Relaxed structures: amorphous SiO2/HfO2 with an oxide layer of 75% Li and 25% Mg

Each slab has the added oxide between SiO2 below and HfO2 above. Learned potentials melted, quenched and relaxed it. DFT then relaxed only its middle, for up to 12 steps.

A slab (Hf24Li6Mg2O101Si24), relaxed in r2SCAN:
157
Lattice="10.5 0 0 0 10.5 0 0 0 28" pbc="T T F"
O 6.974 1.133 5.431
O 4.211 0.313 5.612
O 9.504 0.503 5.621
O 8.792 3.213 5.621
O 1.548 0.157 5.655
Si 8.408 1.641 6.02
O 10.424 8.464 6.149
Si 5.689 0.572 6.282
Si 2.854 0.858 6.327
O 9.564 5.928 6.269
Si 0.152 10.073 6.315
O 3.076 2.492 6.402
O 7.142 5.053 6.548
Si 8.686 4.574 6.566
O 6.045 9.573 6.776
Si 9.586 7.378 7.046
O 8.088 7.968 7.145
O 4.683 4.481 7.165
O 5.433 1.809 7.318
Si 4.251 2.934 7.464
Si 5.97 5.375 7.612
O 8.391 1.663 7.655
O 5.741 6.997 7.691
Si 6.633 8.383 7.689
O 2.651 0.529 7.938
O 0.504 2.255 7.993
O 0.215 10.229 7.95
O 9.149 4.119 8.06
Si 9.465 2.589 8.456
Si 1.196 0.878 8.572
O 10.138 7.206 8.58
O 3.826 2.789 9.004
O 6.43 4.784 9.047
O 6.766 9.087 9.131
Li 8.723 9.683 9.659
O 1.995 8.381 9.79
O 9.094 2.164 9.982
Si 0.441 7.779 9.957
O 4.44 9.647 9.979
O 1.206 0.902 10.169
O 1.885 4.12 10.218
Si 3.298 3.367 10.422
Si 5.993 9.752 10.426
O 7.138 0.453 10.523
O 6.469 2.841 10.556
Si 6.048 4.391 10.554
O 9.96 8.815 10.677
O 0.663 6.446 10.835
Si 3.283 8.703 10.797
Si 7.714 1.913 10.897
O 4.459 4.405 10.925
Si 1.026 4.979 11.345
O 3.114 2.09 11.441
O 3.962 7.464 11.508
Si 2.079 0.835 11.555
O 6.827 5.307 11.605
Li 10.172 2.369 11.748
O 10.186 4.205 11.714
O 2.707 9.891 11.823
O 6.029 9.197 11.923
O 8.27 2.31 12.337
Mg 8.411 4.38 12.462
Mg 5.363 6.482 12.52
Li 9.54 9.041 12.521
O 2.094 5.076 12.562
O 0.936 1.118 12.707
O 8.07 9.895 13.402
Si 6.63 9.245 13.465
Li 8.145 1.198 13.803
O 6.468 7.635 13.782
Si 2.313 4.537 14.067
O 0.261 9.5 14.131
O 3.756 3.81 14.18
O 5.979 5.188 14.172
Si 0.63 0.621 14.26
O 8.76 4.812 14.321
O 1.114 3.53 14.437
O 5.675 9.999 14.585
O 9.132 7.503 14.741
O 9.818 1.458 14.818
O 5.922 2.48 14.832
Si 5.206 3.946 14.911
O 2.321 5.804 15.057
Hf 7.513 6.331 15.112
O 1.902 0.71 15.22
Si 10.108 8.595 15.344
Hf 9.916 3.696 15.445
Li 5.104 8.224 15.613
Hf 5.524 0.916 16.042
O 6.728 7.631 16.443
O 0.634 7.91 16.44
O 9.569 9.682 16.433
O 8.281 2.9 16.469
O 5.186 4.449 16.468
O 3.993 2.289 16.809
O 3.651 7.543 16.755
O 0.19 4.915 16.869
Hf 2.003 6.441 16.864
Hf 9.078 1.082 17.039
O 0.467 2.204 17.017
O 7.924 5.43 17.037
O 7.112 0.595 17.133
Hf 2.376 1.165 17.102
O 4.156 10.304 17.078
O 2.467 4.893 18.095
Hf 7.383 3.76 18.179
Hf 4.274 3.882 18.188
Hf 7.117 6.913 18.207
O 1.849 10.082 18.172
Hf 3.676 8.784 18.289
Hf 0.082 9.002 18.327
Hf 0.674 3.683 18.387
O 9.421 0.105 18.727
O 5.96 5.232 18.716
O 2.271 2.467 18.811
O 5.797 2.596 18.765
O 9.172 2.905 18.824
O 1.954 7.647 18.778
O 9.045 7.655 18.779
O 5.52 7.999 18.853
Li 7.502 10.355 19.059
O 0.398 3.796 20.467
O 3.89 3.796 20.464
O 7.401 3.794 20.466
O 0.396 9.044 20.459
O 3.893 9.043 20.458
O 7.402 9.043 20.46
O 0.394 1.267 20.661
O 3.892 1.267 20.658
O 7.398 1.266 20.656
O 0.393 6.515 20.659
O 3.896 6.516 20.659
O 7.394 6.514 20.655
Hf 2.143 2.383 20.95
Hf 5.645 2.38 20.943
Hf 9.146 2.384 20.948
Hf 2.144 7.63 20.941
Hf 5.646 7.63 20.944
Hf 9.145 7.632 20.941
Hf 7.394 5.046 22.049
Hf 0.394 10.292 22.047
Hf 3.893 10.291 22.045
Hf 7.397 10.295 22.045
Hf 0.394 5.045 22.052
Hf 3.893 5.044 22.05
O 2.146 3.748 22.426
O 5.641 3.749 22.414
O 9.149 3.75 22.425
O 2.147 8.995 22.415
O 5.646 8.998 22.414
O 9.148 8.998 22.417
O 2.143 0.938 22.476
O 5.645 0.939 22.468
O 9.144 0.941 22.475
O 2.143 6.191 22.473
O 5.646 6.192 22.476
O 9.141 6.193 22.473

A slab (Hf24Li6Mg2O101Si24), relaxed in r2SCAN:
157
Lattice="10.5 0 0 0 10.5 0 0 0 28" pbc="T T F"
O 3.003 5.303 5.44
O 2.218 7.992 5.474
O 0.328 6.162 5.673
O 0.389 10.054 5.71
O 3.007 0.001 6.003
O 3.948 2.685 5.994
Si 1.937 6.441 5.978
O 8.006 0.011 6.131
O 5.602 4.932 6.22
O 9.13 8.247 6.199
Si 1.809 9.397 6.236
Si 4.059 4.326 6.286
O 8.254 5.712 6.438
Si 9.46 9.825 6.494
Si 9.542 6.713 6.551
Si 3.913 1.186 6.713
O 5.473 0.71 6.869
Si 6.841 5.403 7.218
Si 6.946 0.243 7.375
O 2.064 6.485 7.604
O 3.537 4.511 7.767
O 1.465 8.93 7.798
O 6.519 6.773 8.041
O 9.767 10.467 7.984
O 10.076 6.903 8.078
O 3.166 1.264 8.158
O 6.835 9.361 8.245
O 7.665 1.368 8.326
O 7.048 4.171 8.273
Si 1.074 7.456 8.439
Si 9.141 1.09 9
Si 6.793 7.977 9.1
O 10.055 2.446 9.236
Si 3.564 4.288 9.358
O 2.203 3.399 9.595
O 3.683 9.683 9.611
Si 2.97 0.626 9.659
O 5.038 3.777 9.846
Si 6.668 3.944 9.863
Si 0.64 3.343 10.018
O 1.024 7.374 10.05
O 8.078 7.72 10.037
O 0.138 4.866 10.115
O 5.515 7.96 10.091
O 1.45 0.487 10.229
O 3.39 5.668 10.178
O 9.399 0.5 10.498
O 7.319 5.254 10.581
O 3.743 1.485 10.781
O 7.272 2.746 10.804
Si 4.406 8.89 10.838
Si 0.455 6.178 10.998
Si 8.012 6.57 11.186
Si 0.27 0.96 11.284
O 0.544 2.605 11.47
O 3.224 7.929 11.484
Si 3.195 6.337 11.63
O 9.554 6.514 11.738
O 1.658 5.886 12.085
O 4.912 9.709 12.07
Si 3.914 1.888 12.323
Si 7.104 2.064 12.318
O 7.055 6.987 12.411
O 7.714 0.585 12.457
O 5.496 2.157 12.624
O 3.291 3.341 12.639
O 4.379 5.996 12.69
O 0.288 0.463 12.79
Li 1.502 3.685 12.871
Li 6.477 9.699 12.938
Li 10.351 9.2 13.2
Si 5.875 6.324 13.328
O 3.326 0.897 13.511
Li 3.414 9.346 13.483
O 7.821 2.699 13.655
O 6.252 4.846 13.802
Mg 4.622 3.817 13.968
O 5.79 7.576 14.359
Hf 8.289 0.695 14.532
O 1.074 2.906 14.483
O 8.889 9.171 14.523
O 1.381 9.358 14.47
Hf 1.509 0.942 14.626
O 6.471 0.053 14.67
O 4.109 9.284 15.333
O 5.308 2.729 15.434
Hf 4.794 0.753 15.528
Hf 7.324 3.886 15.503
O 9.187 4.405 15.467
Mg 7.726 7.641 15.452
Si 4.915 7.97 15.749
O 10.285 0.552 15.759
O 1.441 5.852 15.76
Hf 0.071 8.921 15.923
Hf 0.533 4.123 15.959
O 6.965 5.835 15.986
O 8.075 1.891 16.236
O 4.052 6.693 16.164
O 2.716 1.244 16.251
O 9.452 7.252 16.262
O 6.136 8.109 16.851
O 5.672 0.446 17.191
O 0.213 2.757 17.415
O 2.377 4.132 17.436
O 1.294 8.221 17.404
Hf 2.413 6.226 17.452
O 6.473 3.984 17.575
Hf 9.547 1.102 17.721
O 9.38 9.479 17.663
Hf 6.101 6.034 17.775
Li 6.678 9.601 18.002
Hf 2.276 2.253 18.091
Hf 6.069 2.133 18.2
Hf 9.673 7.403 18.229
O 0.648 6.121 18.645
O 4.236 6.131 18.626
O 7.861 6.497 18.629
O 0.922 0.751 18.669
O 7.746 1.105 18.722
O 4.151 1.724 18.683
Li 1.955 9.352 18.82
O 2.5 2.401 20.329
O 5.997 2.402 20.325
O 9.498 2.404 20.326
O 2.5 7.649 20.312
O 9.507 7.65 20.31
O 6.003 7.653 20.311
O 2.503 5.12 20.512
O 6.001 5.123 20.504
O 9.502 5.122 20.51
O 2.501 10.374 20.516
O 6 10.376 20.52
O 9.503 10.376 20.514
Hf 0.752 0.99 20.808
Hf 4.251 0.991 20.812
Hf 7.752 0.991 20.809
Hf 0.753 6.237 20.792
Hf 4.252 6.239 20.791
Hf 7.752 6.24 20.79
Hf 2.502 3.655 21.91
Hf 6.001 3.658 21.905
Hf 9.5 3.656 21.908
Hf 2.501 8.898 21.9
Hf 6.002 8.9 21.901
Hf 9.503 8.899 21.898
O 0.747 2.357 22.282
O 4.253 2.36 22.286
O 7.749 2.362 22.281
O 0.752 4.799 22.326
O 4.253 4.804 22.326
O 7.749 4.806 22.324
O 0.751 7.601 22.268
O 4.255 7.606 22.263
O 7.754 7.607 22.263
O 0.751 10.043 22.329
O 4.248 10.047 22.335
O 7.755 10.048 22.33

A slab (Hf24Li6Mg2O101Si24), relaxed in r2SCAN:
157
Lattice="10.5 0 0 0 10.5 0 0 0 27" pbc="T T F"
O 2.867 2.865 5.134
O 5.545 3.432 5.101
O 0.218 3.483 5.096
O 0.972 0.906 5.232
O 7.656 1.917 5.17
O 0.403 8.743 5.289
O 8.999 10.304 5.289
O 10.279 6.094 5.407
O 8.203 4.44 5.505
Si 1.363 2.436 5.623
Si 7.058 3.302 5.717
O 2.228 7.192 5.819
Si 0.024 10.211 5.811
Si 9.795 4.607 5.856
Si 7.805 0.562 6.034
Si 4.264 2.882 5.98
Si 0.621 7.326 6.029
O 6.435 10.212 6.03
O 4.045 9.175 6.279
O 4.459 1.349 6.509
Si 3.308 7.849 6.828
Si 5.028 10.358 6.812
O 4.31 6.599 7.118
O 1.403 2.57 7.244
O 4.238 3.925 7.237
O 6.815 3.069 7.288
O 0.079 10.281 7.448
O 10.083 4.404 7.468
O 8.265 0.832 7.579
O 2.075 5.135 7.649
O 0.199 7.421 7.614
Si 3.682 5.298 7.871
Si 1.043 3.939 8.044
O 7.563 5.96 8.094
O 2.537 8.238 8.216
Si 7.447 4.344 8.34
O 5.268 10.115 8.392
Si 9.358 0.05 8.5
O 8.656 8.969 8.679
Si 1.14 7.754 8.909
Si 7.917 7.497 9.122
O 4.12 5.217 9.402
O 6.379 7.974 9.358
O 0.932 3.87 9.64
O 7.836 3.757 9.693
Si 5.776 9.427 9.745
O 9.757 0.901 9.773
O 1.237 6.471 9.915
O 0.713 8.937 9.926
O 8.613 6.873 10.377
O 6.838 10.368 10.52
Si 1.135 5.075 10.724
O 4.528 9.271 10.74
Si 4.011 5.269 11.012
Si 9.966 1.111 11.364
Li 7.351 3.951 11.395
O 4.159 6.788 11.409
O 2.532 4.778 11.48
Si 0.933 9.11 11.54
O 6.467 2.212 11.681
O 10.216 2.645 11.702
O 5.179 4.365 11.654
O 0.773 0.238 11.815
Si 7.047 0.702 11.896
O 10.474 5.147 11.896
Si 3.967 8.294 11.897
O 2.422 8.748 12.008
O 8.648 0.656 12.154
Mg 9.095 6.836 12.195
O 10.396 8.303 12.422
Si 5.24 2.949 12.515
O 3.876 2.188 12.656
Li 2.63 0.843 12.796
Si 9.903 3.813 12.777
O 8.366 4.108 13.124
O 6.361 0.155 13.217
O 4.717 8.398 13.289
O 5.799 3.271 14.01
O 0.286 3.544 14.082
O 8.677 7.037 14.077
O 3.225 0.075 14.428
Mg 10.439 8.01 14.364
Li 4.214 2.225 14.541
Hf 5.179 9.812 14.55
Li 1.409 5.16 14.685
O 1.535 7.043 14.893
Hf 7.363 3.913 15.137
O 6.434 5.681 15.549
O 10.28 0.681 15.578
O 8.327 2.174 15.687
O 6.852 9.157 15.739
O 4.883 1.146 15.918
Hf 10.452 2.653 15.925
Hf 7.983 6.981 15.947
O 9.449 8.662 16.008
O 8.941 5.123 16.068
O 4.263 8.75 16.127
O 3.736 5.432 16.2
Hf 8.501 0.087 16.318
Hf 2.913 0.259 16.389
O 1.129 4.394 16.358
Hf 2.78 7.201 16.413
O 1.804 1.86 16.706
O 1.782 9.207 16.9
O 6.469 3.556 16.993
Li 2.743 3.733 16.974
Hf 5.302 5.353 17.396
Hf 10.374 5.206 17.608
O 6.613 7.128 17.572
Hf 5.637 8.86 17.647
O 6.851 0.236 17.711
Hf 5.581 1.856 17.67
O 1.275 6.803 17.708
Hf 0.099 8.537 17.698
O 9.824 3.268 17.889
O 9.247 6.969 18.017
O 4.143 0.06 18.107
Li 0.535 1.322 18.116
O 4.219 3.452 18.115
O 4.157 7.091 18.133
O 9.553 10.356 18.056
O 5.362 1.714 19.75
O 0.113 1.715 19.752
O 0.115 5.216 19.753
O 5.365 5.216 19.752
O 0.114 8.715 19.751
O 5.364 8.715 19.752
O 2.835 1.713 19.946
O 8.086 1.713 19.945
O 2.835 5.211 19.947
O 8.087 5.212 19.947
O 2.836 8.71 19.947
O 8.086 8.712 19.947
Hf 3.949 3.462 20.235
Hf 9.201 3.462 20.235
Hf 3.951 6.962 20.236
Hf 9.2 6.963 20.235
Hf 3.949 10.462 20.234
Hf 9.2 10.462 20.234
Hf 1.364 1.711 21.335
Hf 6.613 1.711 21.335
Hf 1.364 5.21 21.337
Hf 6.614 5.21 21.337
Hf 1.364 8.709 21.337
Hf 6.614 8.71 21.335
O 0.068 3.464 21.709
O 5.318 3.464 21.707
O 0.067 6.966 21.711
O 5.317 6.965 21.71
O 0.068 10.464 21.708
O 5.317 10.466 21.708
O 2.51 3.461 21.761
O 7.76 3.46 21.759
O 2.509 6.958 21.76
O 7.759 6.96 21.759
O 2.509 10.46 21.757
O 7.759 10.46 21.758

A slab (Hf24Li6Mg2O101Si24), relaxed in r2SCAN:
157
Lattice="10.5 0 0 0 10.5 0 0 0 28" pbc="T T F"
O 1.528 5.65 5.446
O 10.086 7.745 5.545
O 2.357 2.89 5.647
O 7.409 8.107 5.634
O 4.692 8.739 5.587
O 2.846 0.21 5.695
O 0.362 1.265 5.721
O 3.949 4.829 6.071
Si 0.961 7.053 6.128
O 2.122 8.178 6.066
O 8.904 10.155 6.115
Si 1.901 1.433 6.209
Si 2.369 4.428 6.201
O 8.444 2.309 6.347
Si 8.849 8.543 6.267
Si 3.306 9.261 6.293
O 6.804 4.389 6.36
Si 5.981 8.136 6.397
Si 9.491 1.085 6.567
Si 5.364 5.053 6.841
O 5.612 6.641 6.881
Si 8.04 3.655 7.17
O 9.398 4.539 7.422
O 0.579 6.617 7.645
O 1.598 4.3 7.657
O 6.166 9.104 7.705
O 1.927 1.31 7.842
O 8.875 8.168 7.841
O 3.611 9.394 7.893
O 9.86 1.13 8.154
Si 0.256 5.11 8.16
O 5.057 4.369 8.272
O 7.438 3.297 8.647
Si 4.966 9.235 8.784
Si 0.757 1.27 8.959
Si 6.201 4.097 9.426
Li 1.414 7.176 9.387
Si 9.308 8.303 9.409
O 5.141 7.863 9.604
O 0.352 8.588 9.632
O 0.431 5.354 9.744
O 0.272 2.583 9.789
O 6.678 5.614 9.804
O 4.535 10.363 9.921
O 8.374 9.519 10
O 1.697 0.421 10.058
O 8.939 6.884 10.146
Si 5.903 6.811 10.575
O 5.536 3.319 10.676
Si 3.19 0.318 10.773
O 8.916 4.215 10.823
O 8.419 1.608 10.879
Si 9.716 5.652 10.874
Si 9.612 2.744 10.962
Li 0.866 9.471 11.134
Si 8.513 0.017 11.27
O 4.692 6.081 11.293
O 3.519 1.76 11.407
O 6.821 7.586 11.656
Si 4.532 2.945 11.938
O 2.765 9.652 11.895
O 9.975 10.391 11.934
O 10.477 2.63 12.298
O 3.506 4.233 12.333
O 10.362 5.91 12.277
O 7.316 10.104 12.321
Li 1.457 3.89 12.463
Si 4.005 5.802 12.72
O 2.964 7.101 12.813
Si 6.581 8.717 12.8
O 4.982 8.927 12.937
Si 3.385 8.67 13.107
O 5.29 2.504 13.264
Hf 10.46 0.999 13.641
Li 6.994 2.134 14.039
O 4.96 5.814 13.988
O 1.478 4.431 14.249
Mg 10.479 5.641 14.179
O 1.697 1.747 14.296
O 7.11 8.247 14.252
O 8.945 1.869 14.453
O 10.112 9.752 14.488
Li 5.083 3.941 14.582
O 2.937 9.087 14.58
Li 4.144 1.528 14.885
Si 1.899 3.149 15.091
Mg 5.6 7.024 15.439
O 9.836 7.064 15.366
Hf 8.778 8.782 15.401
O 3.489 3.26 15.485
O 9.58 4.562 15.572
O 6.844 3.209 15.698
Hf 8.774 2.896 16.18
O 7.807 10.35 16.265
O 7.13 6.254 16.384
O 4.249 0.488 16.517
O 1.264 3.073 16.639
Hf 3.004 9.425 16.592
O 1.34 0.051 16.696
O 4.522 5.44 16.77
Hf 9.048 6.005 16.926
O 4.634 8.104 16.919
Hf 6.356 4.496 17.263
Hf 3.161 3.888 17.467
O 9.12 8.421 17.503
O 9.454 1.612 17.64
O 8.269 4.216 17.741
O 2.087 7.945 17.843
O 5.023 3.056 17.885
Hf 1.027 1.252 18.142
Hf 8.294 10.409 18.098
Hf 4.552 1.143 18.382
Hf 4.367 6.724 18.362
O 2.732 2.346 18.583
O 10.159 6.2 18.582
O 6.373 0.214 18.81
O 2.914 5.383 18.822
Hf 0.429 8.022 18.801
O 2.926 10.416 18.825
O 6.039 5.675 18.884
O 10.207 10.146 18.945
O 1.093 1.475 20.51
O 4.594 1.474 20.512
O 8.096 1.477 20.511
O 1.096 6.723 20.509
O 4.595 6.724 20.507
O 8.094 6.726 20.509
O 1.099 4.198 20.706
O 4.597 4.197 20.706
O 8.097 4.199 20.705
O 1.101 9.449 20.707
O 4.597 9.447 20.707
O 8.097 9.449 20.706
Hf 2.849 0.063 20.997
Hf 6.347 0.063 20.996
Hf 9.849 0.062 20.994
Hf 2.848 5.312 20.993
Hf 6.347 5.313 20.993
Hf 9.848 5.313 20.992
Hf 1.097 2.726 22.094
Hf 4.597 2.727 22.096
Hf 8.098 2.727 22.094
Hf 1.098 7.976 22.093
Hf 4.597 7.975 22.094
Hf 8.096 7.977 22.093
O 2.845 1.434 22.466
O 6.347 1.434 22.466
O 9.847 1.43 22.466
O 2.848 3.875 22.523
O 6.348 3.875 22.52
O 9.847 3.872 22.517
O 2.849 6.684 22.463
O 6.345 6.683 22.464
O 9.846 6.681 22.464
O 2.848 9.124 22.525
O 6.347 9.124 22.522
O 9.848 9.121 22.517

A slab (Hf24Li6Mg2O101Si24), relaxed in r2SCAN:
157
Lattice="10.5 0 0 0 10.5 0 0 0 27" pbc="T T F"
O 2.196 9.582 5.047
O 3.457 1.497 5.186
O 4.907 9.695 5.206
O 2.229 6.995 5.332
O 3.56 4.339 5.429
O 10.252 8.343 5.563
Si 3.481 10.419 5.617
Si 1.383 8.343 5.766
O 7.583 8.795 5.817
Si 3.714 2.834 6.116
Si 2.72 5.62 6.096
O 10.402 2.577 6.327
Si 6.082 9.27 6.282
O 9.355 0.16 6.402
O 1.267 4.969 6.417
Si 9.071 9.065 6.473
O 5.261 2.635 6.637
O 6.335 0.138 7.098
Si 0.986 3.529 7.091
O 5.471 8.047 7.146
Si 9.438 1.567 7.183
O 2.467 2.821 7.213
O 7.912 2.169 7.336
O 3.667 6.087 7.342
O 3.37 10.364 7.258
O 1.453 8.596 7.372
Si 6.341 1.71 7.453
O 9.073 8.654 8.062
Si 4.519 7.212 8.155
Si 2.511 9.425 8.276
O 0.241 3.894 8.464
O 10.253 1.353 8.577
O 9.43 6.233 8.803
O 3.45 8.221 8.866
O 5.976 1.588 9.053
Si 8.752 7.624 9.257
Li 3.827 3.344 9.446
O 5.656 4.048 9.41
O 1.837 10.388 9.394
Si 10.361 5.097 9.53
O 5.13 6.622 9.483
O 7.247 7.733 9.588
Si 0.571 0.812 9.857
Li 7.094 3.112 10.026
Si 5.2 5.242 10.306
Si 5.057 1.111 10.379
O 1.162 5.65 10.357
O 4.845 10.029 10.43
O 3.734 1.947 10.59
O 9.479 4.245 10.609
O 9.58 7.984 10.615
O 0.741 2.185 10.737
O 3.626 4.906 10.713
Mg 6.175 8.703 10.739
O 10.235 10.409 10.853
O 8.548 2.03 11.295
Si 9.92 2.903 11.408
O 7.775 9.989 11.403
Si 2.35 5.553 11.51
Li 3.447 9.339 11.518
Si 9.303 9.285 11.481
O 6.095 1.512 11.635
O 6.135 5.482 11.589
Si 7.548 1 12.056
Li 2.998 2.563 12.221
O 2.777 6.917 12.242
O 5.805 8.023 12.522
O 2.011 4.308 12.585
Si 6.264 6.495 12.854
O 10.216 3.142 12.955
O 9.493 9 13.021
O 1.335 0.065 13.197
O 7.737 6.338 13.445
O 3.773 9.63 13.5
O 7.757 0.901 13.645
Si 0.749 4.168 13.677
O 0.2 5.651 13.834
O 5.04 6.081 13.86
Si 2.706 0.24 14.043
Li 6.267 9.25 13.988
Hf 3.586 7.573 14.098
O 3.149 1.793 14.192
O 1.66 8.068 14.495
Hf 0.185 9.433 14.462
Si 8.169 1.159 15.233
O 1.077 3.565 15.156
Mg 4.85 4.845 15.264
O 6.867 8.082 15.342
O 2.945 6.018 15.385
Hf 8.241 6.513 15.364
O 8.787 2.611 15.504
O 9.859 7.843 15.548
O 9.365 0.065 15.593
Hf 0.909 6.483 15.567
O 2.152 10.429 15.595
O 6.819 4.873 15.652
O 4.165 8.404 16.01
O 6.801 0.827 16.056
Hf 2.49 2.237 16.216
O 9.805 5.338 16.325
O 3.69 3.795 16.355
Hf 10.014 3.36 16.889
O 0.642 1.643 17.043
Hf 5.959 7.861 17.047
O 3.844 1.111 17.206
Hf 3.248 9.77 17.331
O 7.598 6.671 17.384
O 4.991 6.06 17.486
O 1.503 6.559 17.52
Hf 6.798 4.798 17.614
Hf 2.989 5.291 17.58
Hf 9.984 10.447 17.728
Hf 6.552 1.227 18.002
O 8.505 1.358 18.029
O 5.695 3.111 18.006
O 1.606 3.819 17.983
O 1.398 9.408 18.047
O 5.192 9.372 18.145
O 8.534 3.937 18.161
O 8.621 9.124 18.168
Li 10.204 6.429 18.3
O 3.301 5.129 19.775
O 6.803 5.131 19.774
O 10.302 5.131 19.773
O 3.298 10.378 19.755
O 6.8 10.378 19.757
O 10.302 10.379 19.756
O 3.306 2.605 19.964
O 6.805 2.607 19.966
O 10.303 2.608 19.965
O 3.303 7.853 19.958
O 6.802 7.852 19.957
O 10.302 7.852 19.956
Hf 1.553 8.97 20.24
Hf 5.053 8.969 20.24
Hf 8.553 8.968 20.24
Hf 1.555 3.721 20.26
Hf 5.054 3.721 20.261
Hf 8.553 3.723 20.26
Hf 3.304 1.131 21.343
Hf 6.804 1.133 21.345
Hf 10.304 1.133 21.343
Hf 3.302 6.39 21.354
Hf 6.802 6.389 21.354
Hf 10.302 6.389 21.353
O 1.551 5.097 21.729
O 5.052 5.098 21.728
O 8.551 5.097 21.729
O 1.554 10.344 21.708
O 5.051 10.344 21.707
O 8.556 10.342 21.708
O 1.554 2.283 21.78
O 5.056 2.282 21.782
O 8.554 2.281 21.782
O 1.551 7.539 21.773
O 5.052 7.539 21.775
O 8.552 7.538 21.775

A slab (Hf24Li6Mg2O101Si24), relaxed in r2SCAN:
157
Lattice="10.5 0 0 0 10.5 0 0 0 28" pbc="T T F"
O 2.8 1.732 5.439
O 3.78 4.45 5.532
O 2.109 9.531 5.672
O 5.702 6.305 5.787
O 2.849 6.98 5.864
Si 3.501 2.99 6.221
Si 4.111 5.93 6.183
O 8.087 7.658 6.258
Si 2.239 0.499 6.37
Si 1.842 8.138 6.513
O 0.204 7.961 6.57
O 4.866 2.257 6.712
O 8.111 5.045 6.66
Si 7.133 6.383 6.66
O 0.777 1.049 6.797
O 9.102 10.183 6.775
Si 9.228 8.556 7.027
O 8.94 2.442 7.084
Si 9.775 1.052 7.384
O 2.535 3.349 7.486
O 3.264 0.193 7.651
Si 8.142 3.76 7.685
O 4.159 5.885 7.807
O 6.579 3.515 7.963
O 2.259 8.384 8.082
Si 5.511 2.351 8.186
O 6.653 6.576 8.202
O 4.837 8.443 8.216
Si 3.508 9.333 8.545
O 8.918 8.432 8.618
Si 5.133 6.892 8.65
O 6.283 1.079 8.832
O 9.939 0.973 9.004
Si 2.794 3.078 9.055
O 8.663 4.085 9.196
O 4.367 2.756 9.255
O 1.895 1.778 9.512
Si 0.536 1.022 10.14
O 2.818 4.414 10.078
Li 10.098 4.782 10.122
O 4.56 6.606 10.122
Si 9.124 9.157 10.14
O 3.358 9.602 10.111
Li 7.239 3.673 10.262
O 7.849 10.134 10.347
Si 6.669 0.74 10.414
O 0.099 9.93 10.594
Si 4.08 5.183 10.766
O 5.51 4.373 10.983
O 6.997 2.082 11.193
O 0.195 2.232 11.156
O 5.392 0.14 11.318
O 8.874 7.96 11.251
O 0.577 5.506 11.52
Si 3.9 9.986 11.594
O 7.063 6.102 12.048
O 2.892 0.683 12.123
Si 5.806 5.165 12.448
O 4.162 5.633 12.394
Si 8.226 7.168 12.502
Si 0.046 2.412 12.729
O 3.847 8.844 12.705
Mg 5.843 2.066 12.815
Si 0.105 5.355 12.995
O 9.569 1.196 13.092
O 9.899 3.828 13.204
Li 3.142 7.091 13.158
O 9.366 6.4 13.377
O 1.451 2.355 13.54
O 6.089 3.995 13.527
Si 2.794 1.413 13.591
O 7.498 8.104 13.607
O 4.156 2.176 13.881
O 6.985 1.107 13.977
Si 8.53 1.105 14.31
O 1.134 5.459 14.256
O 5.8 6.273 14.606
Mg 3.727 9.118 14.69
O 2.461 0.294 14.77
Si 6.559 7.671 14.895
Li 6.893 10.102 14.981
Li 10.161 3.545 15.124
O 2.791 7.461 15.113
O 5.589 8.893 15.149
O 8.825 10.194 15.098
Li 9.876 8.629 15.19
Hf 5.512 4.423 15.445
O 8.97 2.147 15.484
Hf 1.848 6.109 16.022
O 7.603 7.579 16.194
O 3.658 4.75 16.37
O 10.498 7.154 16.424
O 5.851 2.706 16.468
O 7.208 4.817 16.54
O 10.406 4.612 16.628
O 0.269 9.725 16.641
Hf 1.981 0.38 16.796
O 3.759 9.784 16.777
Hf 9.157 0.63 16.966
Hf 8.854 6.002 16.984
O 7.081 10.466 17.001
Hf 5.226 0.846 17.294
O 0.542 1.736 17.288
O 3.313 1.835 17.282
O 2.083 7.274 17.923
O 5.482 7.483 18.023
Hf 7.11 8.647 18.128
O 8.669 2.236 18.175
Hf 6.999 3.425 18.182
Hf 10.472 3.411 18.215
Hf 3.75 3.59 18.177
Hf 0.24 8.397 18.171
Hf 3.771 8.393 18.262
O 8.85 7.391 18.421
O 1.879 4.272 18.616
O 1.898 9.83 18.647
O 9.038 9.873 18.631
O 5.39 4.671 18.69
O 8.816 4.721 18.664
O 5.462 2.09 18.779
O 5.36 9.885 18.754
O 0.146 3.462 20.324
O 3.647 3.461 20.321
O 7.146 3.46 20.323
O 0.145 8.712 20.321
O 3.647 8.71 20.322
O 7.146 8.711 20.322
O 0.146 0.739 20.518
O 3.647 0.737 20.517
O 7.147 0.738 20.519
O 0.148 5.99 20.515
O 3.647 5.988 20.519
O 7.148 5.987 20.519
Hf 1.896 4.876 20.806
Hf 5.397 4.876 20.806
Hf 8.897 4.875 20.806
Hf 1.896 10.126 20.803
Hf 5.397 10.125 20.806
Hf 8.895 10.126 20.806
Hf 0.147 2.211 21.907
Hf 3.647 2.211 21.905
Hf 7.147 2.213 21.907
Hf 0.147 7.46 21.904
Hf 3.647 7.461 21.906
Hf 7.148 7.46 21.906
O 1.896 1.065 22.329
O 5.396 1.065 22.33
O 8.897 1.067 22.331
O 1.9 3.506 22.279
O 5.393 3.506 22.279
O 8.893 3.507 22.281
O 1.896 6.315 22.331
O 5.397 6.315 22.331
O 8.899 6.315 22.331
O 1.895 8.756 22.277
O 5.396 8.755 22.279
O 8.895 8.756 22.279
